Relaxed structures: MgCu2GeTeSe3

In MgCu2GeTeSe3, every Mg atom was replaced by Zn or Cd. Each began in the structure of MgCu2GeTeSe3, and the atoms and the lattice relaxed within its symmetry.

MgCu2GeTeSe3 (Cm), relaxed in r2SCAN-L (VASP):
{"group": "Cm", "cell": {"a": 8.271, "b": 8.234, "c": 6.982, "beta": 125.72}, "sites": [["Cu", "4b", 0.0077, 0.2634, 0.5114], ["Ge", "2a", 0.4883, 0, 0.9965], ["Mg", "2a", 0.0017, 0, 0.9808], ["Se", "2a", 0.3853, 0, 0.2582], ["Se", "4b", 0.3669, 0.235, 0.7345], ["Te", "2a", 0.3756, 0.5, 0.2727]]}

MgCu2GeTeSe3 (Cm), relaxed in LDA (SIESTA):
{"group": "Cm", "cell": {"a": 8.231, "b": 8.214, "c": 6.847, "beta": 126.17}, "sites": [["Cu", "4b", 0.0091, 0.2633, 0.5127], ["Ge", "2a", 0.488, 0, 0.9978], ["Mg", "2a", 0.0007, 0, 0.9775], ["Se", "2a", 0.3883, 0, 0.2684], ["Se", "4b", 0.3628, 0.2348, 0.7259], ["Te", "2a", 0.3791, 0.5, 0.279]]}

ZnCu2GeTeSe3 (Cm), relaxed in HSE06 (our DFT code):
{"group": "Cm", "cell": {"a": 8.124, "b": 8.03, "c": 7.001, "beta": 124.96}, "sites": [["Cu", "4b", 0.0069, 0.265, 0.5117], ["Ge", "2a", 0.4884, 0, 0.9939], ["Se", "2a", 0.3768, 0, 0.2452], ["Se", "4b", 0.3709, 0.241, 0.7426], ["Te", "2a", 0.3761, 0.5, 0.2634], ["Zn", "2a", 0.0032, 0, 0.989]]}

ZnCu2GeTeSe3 (Cm), relaxed in LDA (SIESTA):
{"group": "Cm", "cell": {"a": 8.021, "b": 7.929, "c": 6.889, "beta": 125.32}, "sites": [["Cu", "4b", 0.0083, 0.2661, 0.5131], ["Ge", "2a", 0.4879, 0, 0.9955], ["Se", "2a", 0.373, 0, 0.2553], ["Se", "4b", 0.3677, 0.2484, 0.7334], ["Te", "2a", 0.3864, 0.5, 0.2708], ["Zn", "2a", 0.0008, 0, 0.9855]]}

CdCu2GeTeSe3 (Cm), relaxed in r2SCAN-L (VASP):
{"group": "Cm", "cell": {"a": 8.371, "b": 8.342, "c": 7.002, "beta": 125.94}, "sites": [["Cd", "2a", 0.0008, 0, 0.9872], ["Cu", "4b", 0.0088, 0.263, 0.5104], ["Ge", "2a", 0.4868, 0, 0.9934], ["Se", "2a", 0.3959, 0, 0.2651], ["Se", "4b", 0.3637, 0.2296, 0.7271], ["Te", "2a", 0.3715, 0.5, 0.2793]]}

CdCu2GeTeSe3 (Cm), relaxed in HSE06 (our DFT code):
{"group": "Cm", "cell": {"a": 8.37, "b": 8.31, "c": 7.01, "beta": 125.84}, "sites": [["Cd", "2a", 0.0019, 0, 0.9884], ["Cu", "4b", 0.0081, 0.2637, 0.511], ["Ge", "2a", 0.4878, 0, 0.9931], ["Se", "2a", 0.3945, 0, 0.2574], ["Se", "4b", 0.3657, 0.228, 0.7323], ["Te", "2a", 0.3682, 0.5, 0.2744]]}

CdCu2GeTeSe3 (Cm), relaxed in LDA (SIESTA):
{"group": "Cm", "cell": {"a": 8.237, "b": 8.209, "c": 6.886, "beta": 126.09}, "sites": [["Cd", "2a", 0.4979, 0.5, 0.984], ["Cu", "4b", 0.0105, 0.2643, 0.5119], ["Ge", "2a", 0.4866, 0, 0.9952], ["Se", "2a", 0.3911, 0, 0.2692], ["Se", "4b", 0.3628, 0.2341, 0.722], ["Te", "2a", 0.3779, 0.5, 0.2837]]}

CdCu2GeTeSe3 (Cm), held on the lattice of MgCu2GeTeSe3, relaxed in r2SCAN (our DFT code):
{"group": "Cm", "cell": {"a": 8.263, "b": 8.238, "c": 6.949, "beta": 125.79}, "sites": [["Cd", "2a", 0.0005, 0, 0.9863], ["Cu", "4b", 0.0088, 0.2637, 0.5111], ["Ge", "2a", 0.4868, 0, 0.9935], ["Se", "2a", 0.3954, 0, 0.2642], ["Se", "4b", 0.3638, 0.2296, 0.7274], ["Te", "2a", 0.372, 0.5, 0.2789]]}

CdCu2GeTeSe3 (Cm), held on the lattice of MgCu2GeTeSe3, relaxed in PBEsol (our DFT code):
{"group": "Cm", "cell": {"a": 8.223, "b": 8.224, "c": 6.883, "beta": 125.91}, "sites": [["Cd", "2a", 0.0009, 0, 0.0141], ["Cu", "4b", 0.49, 0.2359, 0.4891], ["Ge", "2a", 0.0141, 0.5, 0.0066], ["Se", "2a", 0.1057, 0.5, 0.7321], ["Se", "4b", 0.1368, 0.2684, 0.276], ["Te", "2a", 0.1255, 0, 0.717]]}

CdCu2GeTeSe3 (Cm), held on the lattice of MgCu2GeTeSe3, relaxed in HSE06 (our DFT code):
{"group": "Cm", "cell": {"a": 8.305, "b": 8.254, "c": 6.977, "beta": 125.78}, "sites": [["Cd", "2a", 0.0009, 0, 0.9876], ["Cu", "4b", 0.0085, 0.2642, 0.5112], ["Ge", "2a", 0.4878, 0, 0.9934], ["Se", "2a", 0.3939, 0, 0.2577], ["Se", "4b", 0.3657, 0.2282, 0.7318], ["Te", "2a", 0.3689, 0.5, 0.2753]]}

CdCu2GeTeSe3 (Cm), held on the lattice of MgCu2GeTeSe3, relaxed in LDA (SIESTA):
{"group": "Cm", "cell": {"a": 8.231, "b": 8.214, "c": 6.847, "beta": 126.17}, "sites": [["Cd", "2a", 0.4976, 0.5, 0.9836], ["Cu", "4b", 0.011, 0.2642, 0.5118], ["Ge", "2a", 0.4863, 0, 0.9953], ["Se", "2a", 0.3909, 0, 0.2697], ["Se", "4b", 0.3628, 0.234, 0.7219], ["Te", "2a", 0.3776, 0.5, 0.2841]]}
